Relaxed surfaces of GaIn3O6 (Ia-3)

Miller indices refer to the conventional cell with roughly a = 9.9 Å. A slab's termination, or an adsorbate's site, needn't be the most stable one. Unless it was free, the lattice is the bulk crystal's, which may come from another functional.

A (111) slab (12 Ga, 36 In and 72 O atoms), relaxed in RPBE:
120
Lattice="14.3668 0 0 7.1834 12.442 0 0 0 22.2632" pbc="T T F"
O 14.402 1.842 7.132
O 8.761 11.491 7.132
O 19.938 11.552 7.132
O 3.634 1.883 7.424
O 10.92 2.206 7.424
O 6.997 8.354 7.424
O 6.934 2.08 7.562
O 9.098 4.965 7.562
O 5.518 5.397 7.562
O 12.199 5.051 7.724
O 18.26 8.039 7.724
O 12.641 11.794 7.724
Ga 0 0 7.856
In 8.953 2.842 7.941
In 5.168 3.267 7.941
In 7.429 6.332 7.941
In 11.119 0.152 8.085
In 1.756 2.737 8.085
In 8.676 9.553 8.085
In 12.803 2.944 8.225
In 19.783 9.615 8.225
In 10.515 12.325 8.225
Ga 7.034 0.249 8.331
Ga 10.634 5.967 8.331
Ga 3.882 6.225 8.331
In 13.937 6.064 8.504
In 16.514 9.038 8.504
In 12.65 9.782 8.504
O 8.956 0.63 8.597
O 3.251 4.371 8.597
O 15.857 6.956 8.598
O 9.343 7.441 8.597
O 12.463 7.673 8.598
O 14.78 10.255 8.598
O 14.618 4.004 9.019
O 10.526 10.222 9.019
O 17.957 10.657 9.019
O 1.653 0.9 9.239
O 12.761 0.982 9.239
O 7.136 10.56 9.239
O 5.607 3.221 10.095
O 8.774 3.246 10.095
O 7.169 5.975 10.095
O 6.856 0.161 10.287
O 10.799 5.857 10.287
O 3.895 6.424 10.287
O 12.508 3.488 10.7
O 13.979 6.147 10.687
O 16.421 9.033 10.687
O 19.459 9.089 10.7
O 12.7 9.705 10.687
O 11.133 12.308 10.7
In 8.731 1.17 10.874
In 3.831 4.295 10.874
In 16.076 6.894 10.93
In 8.988 6.976 10.874
In 12.299 7.515 10.93
In 14.726 10.476 10.93
Ga 7.183 4.147 11.132
Ga 14.367 4.147 11.132
Ga 10.775 10.368 11.132
Ga 17.959 10.368 11.132
In 2.068 0.78 11.333
In 12.658 1.401 11.333
In 6.825 10.261 11.333
In 5.379 1.319 11.389
In 10.535 3.999 11.389
In 5.636 7.124 11.389
O 14.755 2.148 11.576
O 16.225 4.807 11.563
O 10.417 8.429 11.563
O 8.85 11.032 11.576
O 16.458 11.648 11.563
O 19.496 11.704 11.576
O 10.472 1.871 11.976
O 3.568 2.438 11.976
O 7.51 8.133 11.976
O 7.197 2.319 12.168
O 5.593 5.049 12.168
O 8.759 5.074 12.168
O 15.973 7.313 13.024
O 12.713 7.395 13.024
O 14.414 10.177 13.024
O 14.115 4.29 13.245
O 17.96 10.079 13.245
O 11.025 10.515 13.245
O 1.904 0.622 13.665
O 5.024 0.854 13.667
O 12.876 1.338 13.665
O 11.115 3.924 13.667
O 5.411 7.664 13.667
O 6.77 10.482 13.665
In 14.797 2.231 13.759
In 8.9 10.954 13.759
In 19.403 11.699 13.759
Ga 10.485 2.069 13.932
Ga 3.733 2.327 13.932
Ga 7.332 8.046 13.932
In 15.931 5.351 14.038
In 11.035 8.412 14.038
In 16.134 11.121 14.038
In 12.611 5.558 14.178
In 17.615 8.143 14.178
In 12.874 11.184 14.178
In 6.938 1.962 14.322
In 9.198 5.027 14.322
In 5.414 5.452 14.322
Ga 14.367 8.295 14.407
O 10.474 0.255 14.54
O 2.168 3.244 14.54
O 8.909 8.943 14.54
O 8.849 2.898 14.701
O 5.269 3.33 14.701
O 7.433 6.214 14.701
O 17.814 6.089 14.839
O 10.733 6.412 14.839
O 14.553 12.383 14.839
O 14.332 6.453 15.132
O 12.79 9.246 15.132
O 15.979 9.185 15.132

A (111) slab with H added as an adsorbate (12 Ga, 1 H, 36 In and 72 O atoms), relaxed in RPBE with the first 74 atoms held:
121
Lattice="14.3668 0 0 7.1834 12.442 0 0 0 22.2632" pbc="T T F"
O 14.402 1.842 5.882
O 8.761 11.491 5.882
O 19.938 11.552 5.882
O 3.634 1.883 6.174
O 10.92 2.206 6.174
O 6.997 8.354 6.174
O 6.934 2.08 6.312
O 9.098 4.965 6.312
O 5.518 5.397 6.312
O 12.199 5.051 6.474
O 18.26 8.039 6.474
O 12.641 11.794 6.474
Ga 0 0 6.606
In 8.953 2.842 6.691
In 5.168 3.267 6.691
In 7.429 6.332 6.691
In 11.119 0.152 6.835
In 1.756 2.737 6.835
In 8.676 9.553 6.835
In 12.803 2.944 6.975
In 19.783 9.615 6.975
In 10.515 12.325 6.975
Ga 7.034 0.249 7.081
Ga 10.634 5.967 7.081
Ga 3.882 6.225 7.081
O 8.956 0.63 7.347
O 3.251 4.371 7.347
In 13.937 6.064 7.254
O 15.857 6.956 7.348
O 9.343 7.441 7.347
O 12.463 7.673 7.348
In 16.514 9.038 7.254
In 12.65 9.782 7.254
O 14.78 10.255 7.348
O 14.618 4.004 7.769
O 10.526 10.222 7.769
O 17.957 10.657 7.769
O 1.653 0.9 7.989
O 12.761 0.982 7.989
O 7.136 10.56 7.989
O 5.607 3.221 8.845
O 8.774 3.246 8.845
O 7.169 5.975 8.845
O 6.856 0.161 9.037
O 10.799 5.857 9.037
O 3.895 6.424 9.037
O 13.979 6.147 9.437
O 16.421 9.033 9.437
O 12.7 9.705 9.437
O 12.508 3.488 9.45
O 19.459 9.089 9.45
O 11.133 12.308 9.45
In 8.731 1.17 9.624
In 3.831 4.295 9.624
In 8.988 6.976 9.624
In 16.076 6.894 9.68
In 12.299 7.515 9.68
In 14.726 10.476 9.68
Ga 7.183 4.147 9.882
Ga 14.367 4.147 9.882
Ga 10.775 10.368 9.882
Ga 17.959 10.368 9.882
In 2.068 0.78 10.083
In 5.379 1.319 10.139
In 12.658 1.401 10.083
In 10.535 3.999 10.139
In 5.636 7.124 10.139
In 6.825 10.261 10.083
O 14.755 2.148 10.326
O 16.225 4.807 10.313
O 10.417 8.429 10.313
O 8.85 11.032 10.326
O 16.458 11.648 10.313
O 19.496 11.704 10.326
O 10.474 1.872 10.741
O 3.564 2.439 10.738
O 7.516 8.134 10.742
O 7.199 2.319 10.926
O 5.594 5.051 10.927
O 8.764 5.078 10.925
O 15.964 7.331 11.775
O 12.767 7.506 11.816
O 14.381 10.084 11.814
O 14.114 4.302 11.989
O 17.96 10.072 11.99
O 11.048 10.483 12.03
O 1.91 0.629 12.427
O 5.025 0.861 12.412
O 12.854 1.353 12.431
O 11.127 3.944 12.434
O 5.407 7.664 12.434
O 6.762 10.485 12.424
In 14.783 2.231 12.51
In 8.876 10.976 12.52
In 19.401 11.7 12.51
Ga 10.522 2.066 12.692
Ga 3.722 2.333 12.688
Ga 7.316 8.046 12.692
In 10.913 8.377 12.667
In 15.943 5.321 12.793
In 16.154 11.111 12.799
In 12.624 5.574 12.928
Ga 14.5 8.228 12.9
In 12.869 11.255 12.863
In 17.656 8.146 12.954
In 6.957 1.983 13.073
In 9.194 5.015 13.072
In 5.424 5.437 13.077
O 10.477 0.242 13.307
O 2.151 3.237 13.31
O 8.89 8.962 13.302
O 8.874 2.888 13.472
O 5.262 3.317 13.469
O 7.438 6.219 13.468
O 17.81 6.082 13.571
O 10.739 6.441 13.55
O 14.556 12.367 13.561
O 14.346 6.477 13.852
O 15.983 9.168 13.865
O 12.76 9.298 13.984
H 12.858 9.229 14.949

A (111) slab with H added as an adsorbate (12 Ga, 1 H, 36 In and 72 O atoms), relaxed in RPBE with the first 74 atoms held:
121
Lattice="14.3668 0 0 7.1834 12.442 0 0 0 22.2632" pbc="T T F"
O 14.402 1.842 5.882
O 8.761 11.491 5.882
O 19.938 11.552 5.882
O 3.634 1.883 6.174
O 10.92 2.206 6.174
O 6.997 8.354 6.174
O 6.934 2.08 6.312
O 9.098 4.965 6.312
O 5.518 5.397 6.312
O 12.199 5.051 6.474
O 18.26 8.039 6.474
O 12.641 11.794 6.474
Ga 0 0 6.606
In 8.953 2.842 6.691
In 5.168 3.267 6.691
In 7.429 6.332 6.691
In 11.119 0.152 6.835
In 1.756 2.737 6.835
In 8.676 9.553 6.835
In 12.803 2.944 6.975
In 19.783 9.615 6.975
In 10.515 12.325 6.975
Ga 7.034 0.249 7.081
Ga 10.634 5.967 7.081
Ga 3.882 6.225 7.081
O 8.956 0.63 7.347
O 3.251 4.371 7.347
In 13.937 6.064 7.254
O 15.857 6.956 7.348
O 9.343 7.441 7.347
O 12.463 7.673 7.348
In 16.514 9.038 7.254
In 12.65 9.782 7.254
O 14.78 10.255 7.348
O 14.618 4.004 7.769
O 10.526 10.222 7.769
O 17.957 10.657 7.769
O 1.653 0.9 7.989
O 12.761 0.982 7.989
O 7.136 10.56 7.989
O 5.607 3.221 8.845
O 8.774 3.246 8.845
O 7.169 5.975 8.845
O 6.856 0.161 9.037
O 10.799 5.857 9.037
O 3.895 6.424 9.037
O 13.979 6.147 9.437
O 16.421 9.033 9.437
O 12.7 9.705 9.437
O 12.508 3.488 9.45
O 19.459 9.089 9.45
O 11.133 12.308 9.45
In 8.731 1.17 9.624
In 3.831 4.295 9.624
In 8.988 6.976 9.624
In 16.076 6.894 9.68
In 12.299 7.515 9.68
In 14.726 10.476 9.68
Ga 7.183 4.147 9.882
Ga 14.367 4.147 9.882
Ga 10.775 10.368 9.882
Ga 17.959 10.368 9.882
In 2.068 0.78 10.083
In 5.379 1.319 10.139
In 12.658 1.401 10.083
In 10.535 3.999 10.139
In 5.636 7.124 10.139
In 6.825 10.261 10.083
O 14.755 2.148 10.326
O 16.225 4.807 10.313
O 10.417 8.429 10.313
O 8.85 11.032 10.326
O 16.458 11.648 10.313
O 19.496 11.704 10.326
O 10.471 1.867 10.731
O 3.568 2.434 10.731
O 7.186 2.342 10.933
O 8.755 5.075 10.925
O 7.423 8.05 10.927
O 5.579 5.114 10.985
O 15.989 7.343 11.792
O 12.719 7.392 11.779
O 14.431 10.145 11.778
O 14.113 4.31 11.967
O 17.998 10.062 11.995
O 11.023 10.497 11.999
O 5.046 0.777 12.364
O 12.849 1.415 12.425
O 11.124 3.924 12.418
O 6.801 10.691 12.402
O 2.001 0.686 12.459
In 14.786 2.272 12.512
In 8.938 10.973 12.519
In 19.389 11.79 12.503
Ga 10.501 2.069 12.682
Ga 3.634 2.162 12.678
In 15.958 5.36 12.73
In 11.064 8.404 12.819
In 16.138 11.12 12.787
In 12.624 5.558 12.935
Ga 7.494 7.901 12.899
In 12.886 11.156 12.926
In 17.609 8.198 13.015
In 6.946 1.897 13.078
In 9.228 4.965 13.07
Ga 14.382 8.289 13.137
H 5.802 9.323 13.078
In 5.437 5.191 13.158
O 10.459 0.255 13.299
O 2.158 3.286 13.283
O 5.668 8.376 13.334
O 3.601 6.146 13.407
O 8.975 8.957 13.362
O 8.856 2.861 13.458
O 5.212 3.147 13.537
O 7.386 6.081 13.487
O 10.721 6.397 13.593
O 14.561 12.343 13.622
O 14.369 6.444 13.868
O 12.808 9.23 13.891
O 15.975 9.206 13.918
